Relaxed structures: Fm-3m Ag(111) on P4/mbm Hf3Ge2(100)

15 cells of Ag(111) on 4 of Hf3Ge2(100), with [31-4] along [01-2]; the film is strained by −1.8% and −1.8% in the plane and +1.6% along its normal. The learned potential PET-MAD placed the film on the substrate, for up to three pairs of terminations. DFT then relaxed up to 6 Å on each side of the interface, with the rest of the substrate held and the rest of the film rigid, and the same atoms of each slab alone.

The interface (Ag75Ge32Hf48), relaxed in r2SCAN+rVV10:
155
Lattice="7.3683 7.0883 0 -7.3683 7.0883 0 0 0 38.4" pbc="T T F"
Ge 0 2.688 6.814
Ge -3.684 9.777 6.814
Ge 0 9.777 6.814
Ge 3.684 9.777 6.814
Hf -1.843 4.573 7.25
Hf 1.841 4.573 7.25
Hf -1.843 11.661 7.25
Hf 1.841 11.661 7.25
Hf -5.528 8.353 8.216
Hf -1.844 8.353 8.216
Hf 1.84 8.353 8.216
Hf 5.524 8.353 8.216
Ge -3.684 6.18 8.403
Ge 0 6.18 8.403
Ge 3.684 6.18 8.403
Ge 0 13.268 8.403
Hf -3.683 3.55 9.468
Hf 0.001 3.55 9.468
Hf 3.685 3.55 9.468
Hf 0.001 10.638 9.468
Ge 0 0.92 10.334
Ge -3.684 8.008 10.334
Ge 0 8.008 10.334
Ge 3.684 8.008 10.334
Hf -5.526 5.891 10.59
Hf -1.842 5.891 10.59
Hf 1.842 5.891 10.59
Hf 5.526 5.89 10.59
Hf -1.842 2.339 11.76
Hf 1.842 2.339 11.76
Hf -1.842 9.428 11.76
Hf 1.842 9.428 11.76
Ge -3.684 4.47 12.04
Ge 0 4.47 12.04
Ge 3.684 4.47 12.04
Ge 0 11.558 12.04
Hf 0 0 12.965
Hf -3.684 7.088 12.965
Hf 0 7.088 12.965
Hf 3.684 7.088 12.965
Ge 0 2.619 13.891
Ge -3.684 9.707 13.891
Ge 0 9.707 13.891
Ge 3.684 9.707 13.891
Hf -1.842 4.749 14.17
Hf 1.842 4.749 14.17
Hf -1.842 11.837 14.17
Hf 1.842 11.837 14.17
Hf -5.529 8.297 15.283
Hf -1.843 8.304 15.323
Hf 1.844 8.306 15.323
Hf 5.527 8.306 15.326
Ge -3.687 6.158 15.575
Ge -0.001 6.163 15.599
Ge 3.684 6.165 15.599
Ge 0.004 13.247 15.574
Hf 0.021 3.548 16.503
Hf 3.655 3.549 16.496
Hf 0.016 10.628 16.544
Hf 3.673 10.63 16.555
Ge 0.05 0.937 17.442
Ge -3.743 8.026 17.435
Ge 0.034 8.03 17.477
Ge 3.659 8.032 17.486
Hf -5.526 5.863 17.71
Hf -1.896 5.916 17.695
Hf 1.839 5.875 17.734
Hf 5.578 5.909 17.688
Hf -1.802 2.33 18.827
Hf 1.838 2.466 18.839
Hf -1.879 9.416 18.787
Hf 1.844 9.425 19.038
Ge -0.098 4.469 19.133
Ge 3.777 4.468 19.112
Ge -0.01 11.546 19.239
Ge -3.682 4.475 19.255
Hf 3.889 7.048 20.015
Hf -7.194 7.092 20.009
Hf -3.863 7.147 20.023
Hf -0.214 7.064 20.006
Ag 1.836 4.959 20.933
Ag -0.368 9.606 21.281
Ag 4.044 9.577 21.312
Ag -3.154 10.365 21.469
Ag -0.56 3.362 21.554
Ag 1.797 1.921 21.762
Ag -2.927 5.158 21.922
Ag 1.831 7.878 21.929
Ag -0.803 12.22 22.015
Ag -2.249 7.861 22.145
Ag 5.991 7.885 22.119
Ag 1.848 10.857 22.058
Ag -5.545 6.407 22.289
Ag 3.94 5.928 22.462
Ag -0.251 5.978 22.474
Ag 2.616 3.593 23.916
Ag -2.28 3.395 24.065
Ag 0.173 2.01 24.262
Ag 2.607 9.192 24.347
Ag 0.151 10.618 24.312
Ag 0.075 7.866 24.446
Ag -4.699 4.906 24.506
Ag -2.286 6.288 24.489
Ag 2.393 6.372 24.539
Ag -4.702 7.845 24.467
Ag -2.34 9.26 24.463
Ag 0.125 13.433 24.479
Ag 4.955 7.715 24.582
Ag -2.286 11.96 24.59
Ag 0.144 4.698 24.663
Ag -1.49 2.054 26.853
Ag 0.966 3.471 26.853
Ag -1.49 4.889 26.853
Ag 3.422 4.889 26.853
Ag -3.946 6.307 26.853
Ag 0.966 6.306 26.853
Ag 5.878 6.306 26.853
Ag -6.402 7.724 26.853
Ag -1.49 7.724 26.853
Ag 3.422 7.724 26.853
Ag -3.946 9.142 26.853
Ag 0.966 9.142 26.853
Ag -1.49 10.559 26.853
Ag 3.422 10.559 26.853
Ag 0.966 11.977 26.853
Ag 1.785 2.049 29.238
Ag -0.671 3.467 29.238
Ag -3.127 4.884 29.238
Ag 1.785 4.884 29.238
Ag -5.583 6.302 29.238
Ag -0.671 6.302 29.238
Ag 4.241 6.302 29.238
Ag -3.127 7.72 29.238
Ag 1.785 7.72 29.238
Ag 6.697 7.719 29.238
Ag -0.671 9.137 29.238
Ag 4.241 9.137 29.238
Ag -3.127 10.555 29.238
Ag 1.785 10.555 29.238
Ag -0.671 11.972 29.238
Ag 0.147 2.052 31.637
Ag -2.309 3.47 31.637
Ag 2.603 3.47 31.637
Ag -4.765 4.888 31.637
Ag 0.147 4.888 31.637
Ag 5.059 4.887 31.637
Ag -2.309 6.305 31.637
Ag 2.603 6.305 31.637
Ag -4.765 7.723 31.637
Ag 0.147 7.723 31.637
Ag 5.059 7.723 31.637
Ag -2.309 9.141 31.637
Ag 2.603 9.14 31.637
Ag 0.147 10.558 31.637
Ag 0.147 13.393 31.637

The strained slab of Fm-3m Ag(111) alone (Ag75), relaxed in r2SCAN+rVV10:
75
Lattice="7.3683 7.0883 0 -7.3683 7.0883 0 0 0 23.04" pbc="T T F"
Ag 1.759 2.068 6.738
Ag -0.698 3.486 6.735
Ag -3.153 4.904 6.736
Ag 1.758 4.904 6.734
Ag -5.611 6.319 6.734
Ag -0.699 6.322 6.737
Ag 4.216 6.322 6.746
Ag -3.154 7.739 6.738
Ag 1.758 7.738 6.735
Ag 6.67 7.742 6.737
Ag -0.698 9.16 6.736
Ag 4.214 9.158 6.737
Ag -3.156 10.574 6.738
Ag 1.758 10.574 6.736
Ag -0.698 11.992 6.736
Ag 0.122 2.073 9.141
Ag -2.334 3.491 9.142
Ag 2.577 3.487 9.143
Ag -4.79 4.907 9.14
Ag 0.123 4.907 9.136
Ag 5.034 4.906 9.142
Ag -2.333 6.325 9.141
Ag 2.579 6.324 9.139
Ag -4.79 7.742 9.143
Ag 0.124 7.743 9.14
Ag 5.036 7.743 9.143
Ag -2.333 9.16 9.141
Ag 2.579 9.159 9.141
Ag 0.123 10.578 9.14
Ag 0.122 13.413 9.141
Ag -1.516 2.072 11.522
Ag 0.94 3.489 11.522
Ag -1.516 4.907 11.522
Ag 3.397 4.907 11.522
Ag -3.972 6.325 11.522
Ag 0.94 6.324 11.522
Ag 5.853 6.324 11.522
Ag -6.428 7.742 11.522
Ag -1.516 7.742 11.522
Ag 3.397 7.742 11.522
Ag -3.972 9.16 11.522
Ag 0.94 9.16 11.522
Ag -1.516 10.577 11.522
Ag 3.397 10.577 11.522
Ag 0.941 11.995 11.522
Ag 1.76 2.067 13.908
Ag -0.696 3.485 13.908
Ag -3.152 4.902 13.908
Ag 1.76 4.902 13.908
Ag -5.608 6.32 13.908
Ag -0.696 6.32 13.908
Ag 4.216 6.32 13.908
Ag -3.152 7.738 13.908
Ag 1.76 7.737 13.908
Ag 6.672 7.737 13.908
Ag -0.696 9.155 13.908
Ag 4.216 9.155 13.908
Ag -3.152 10.573 13.908
Ag 1.76 10.573 13.908
Ag -0.696 11.99 13.908
Ag 0.122 2.07 16.306
Ag -2.334 3.488 16.306
Ag 2.578 3.488 16.306
Ag -4.79 4.906 16.306
Ag 0.122 4.905 16.306
Ag 5.034 4.905 16.306
Ag -2.334 6.323 16.306
Ag 2.578 6.323 16.306
Ag -4.79 7.741 16.306
Ag 0.122 7.741 16.306
Ag 5.034 7.741 16.306
Ag -2.334 9.159 16.306
Ag 2.578 9.159 16.306
Ag 0.122 10.576 16.306
Ag 0.122 13.411 16.306

The interface (Ag75Ge32Hf48), relaxed in r2SCAN+rVV10:
155
Lattice="7.3683 7.0883 0 -7.3683 7.0883 0 0 0 38.4" pbc="T T F"
Hf -0.002 0.029 6.831
Hf -3.686 7.117 6.831
Hf -0.002 7.117 6.831
Hf 3.682 7.117 6.831
Ge -0.003 2.677 7.591
Ge -3.687 9.765 7.591
Ge -0.002 9.765 7.591
Ge 3.682 9.765 7.591
Hf -1.845 4.726 7.935
Hf 1.84 4.726 7.935
Hf -1.844 11.814 7.935
Hf 1.84 11.814 7.935
Hf -5.528 8.298 9.04
Hf -1.844 8.298 9.04
Hf 1.84 8.298 9.04
Hf 5.525 8.298 9.04
Ge -3.684 6.151 9.352
Ge 0 6.151 9.352
Ge 3.684 6.151 9.352
Ge 0 13.24 9.352
Hf -0.001 3.543 10.271
Hf 3.683 3.542 10.271
Hf -0.001 10.631 10.271
Hf 3.683 10.631 10.271
Ge 0.001 0.924 11.193
Ge -3.683 8.013 11.193
Ge 0.001 8.013 11.193
Ge 3.685 8.013 11.193
Hf -5.527 5.89 11.481
Hf -1.843 5.89 11.481
Hf 1.841 5.89 11.481
Hf 5.525 5.89 11.481
Hf -1.842 2.339 12.606
Hf 1.842 2.339 12.606
Hf -1.842 9.428 12.606
Hf 1.842 9.428 12.606
Ge -3.684 4.47 12.886
Ge 0 4.47 12.886
Ge 3.684 4.47 12.886
Ge 0 11.558 12.886
Hf 0 0 13.811
Hf -3.684 7.088 13.811
Hf 0 7.088 13.811
Hf 3.684 7.088 13.811
Ge 0 2.619 14.736
Ge -3.684 9.707 14.736
Ge 0 9.707 14.736
Ge 3.684 9.707 14.736
Hf -1.839 4.768 15.035
Hf 1.846 4.764 15.029
Hf -1.845 11.852 15.027
Hf 1.84 11.856 15.036
Hf -5.542 8.294 16.148
Hf -1.825 8.294 16.147
Hf 1.843 8.309 16.158
Hf 5.529 8.31 16.157
Ge 0.014 6.179 16.447
Ge 3.688 6.186 16.435
Ge -0.013 13.267 16.447
Ge -3.683 6.166 16.463
Hf 0.032 3.542 17.346
Hf 3.685 3.551 17.331
Hf -0.027 10.631 17.349
Hf -3.682 3.571 17.357
Ge -3.682 8.02 18.201
Ge -0.026 0.928 18.305
Ge 0.028 8.016 18.304
Ge 3.69 8.064 18.28
Hf -5.603 5.882 18.613
Hf -1.766 5.883 18.615
Hf 1.88 5.899 18.575
Hf 5.499 5.896 18.584
Hf 1.863 2.31 19.595
Hf -1.843 2.489 19.579
Hf -1.858 9.407 19.59
Hf 1.851 9.571 19.574
Ge 3.686 4.332 19.901
Ge 0.098 4.405 19.938
Ge -3.685 4.482 19.961
Ge -0.083 11.496 19.952
Ag -3.696 6.985 20.721
Ag 3.707 7.504 20.954
Ag 1.136 6.34 21.678
Ag 6.259 6.318 21.763
Ag -1.59 4.958 21.874
Ag 1.609 12.06 21.917
Ag -1.338 7.746 21.992
Ag -6.033 7.762 22.034
Ag -3.681 9.381 22.061
Ag 3.673 10.101 22.112
Ag -1.178 1.929 22.23
Ag 1.122 3.565 22.204
Ag 1.148 9.012 22.203
Ag -1.115 10.618 22.202
Ag 3.681 5.094 22.272
Ag -0.37 6.31 24.283
Ag -2.853 4.906 24.357
Ag -5.233 6.324 24.378
Ag 4.633 6.372 24.447
Ag -2.835 7.742 24.395
Ag 2.141 7.688 24.385
Ag 2.083 10.576 24.427
Ag -0.302 12.037 24.414
Ag -0.296 0.639 24.479
Ag 2.1 2.099 24.454
Ag -0.417 3.525 24.482
Ag 2.076 4.929 24.498
Ag -0.38 9.132 24.514
Ag 4.55 9.152 24.523
Ag -2.795 10.614 24.485
Ag 0.49 2.082 26.825
Ag -1.966 3.499 26.825
Ag 2.946 3.499 26.825
Ag -4.422 4.917 26.825
Ag 0.49 4.917 26.825
Ag -1.966 6.335 26.825
Ag 2.946 6.335 26.825
Ag -4.422 7.752 26.825
Ag 0.49 7.752 26.825
Ag 5.403 7.752 26.825
Ag -1.966 9.17 26.825
Ag 2.946 9.17 26.825
Ag 0.49 10.588 26.825
Ag -1.966 12.005 26.825
Ag 0.49 13.423 26.825
Ag -1.146 2.077 29.21
Ag -3.602 3.495 29.21
Ag 1.31 3.494 29.21
Ag -1.146 4.912 29.21
Ag 3.766 4.912 29.21
Ag -3.602 6.33 29.21
Ag 1.31 6.33 29.21
Ag 6.222 6.33 29.21
Ag -6.059 7.748 29.21
Ag -1.146 7.748 29.21
Ag 3.766 7.747 29.21
Ag -3.602 9.165 29.21
Ag 1.31 9.165 29.21
Ag -1.146 10.583 29.21
Ag 1.31 12.001 29.21
Ag -0.328 0.662 31.609
Ag 2.128 2.08 31.609
Ag -0.328 3.498 31.609
Ag -2.784 4.916 31.609
Ag 2.128 4.915 31.609
Ag -5.24 6.333 31.609
Ag -0.328 6.333 31.609
Ag 4.584 6.333 31.609
Ag -2.784 7.751 31.609
Ag 2.128 7.751 31.609
Ag -0.328 9.168 31.609
Ag 4.584 9.168 31.609
Ag -2.784 10.586 31.609
Ag 2.128 10.586 31.609
Ag -0.328 12.004 31.609
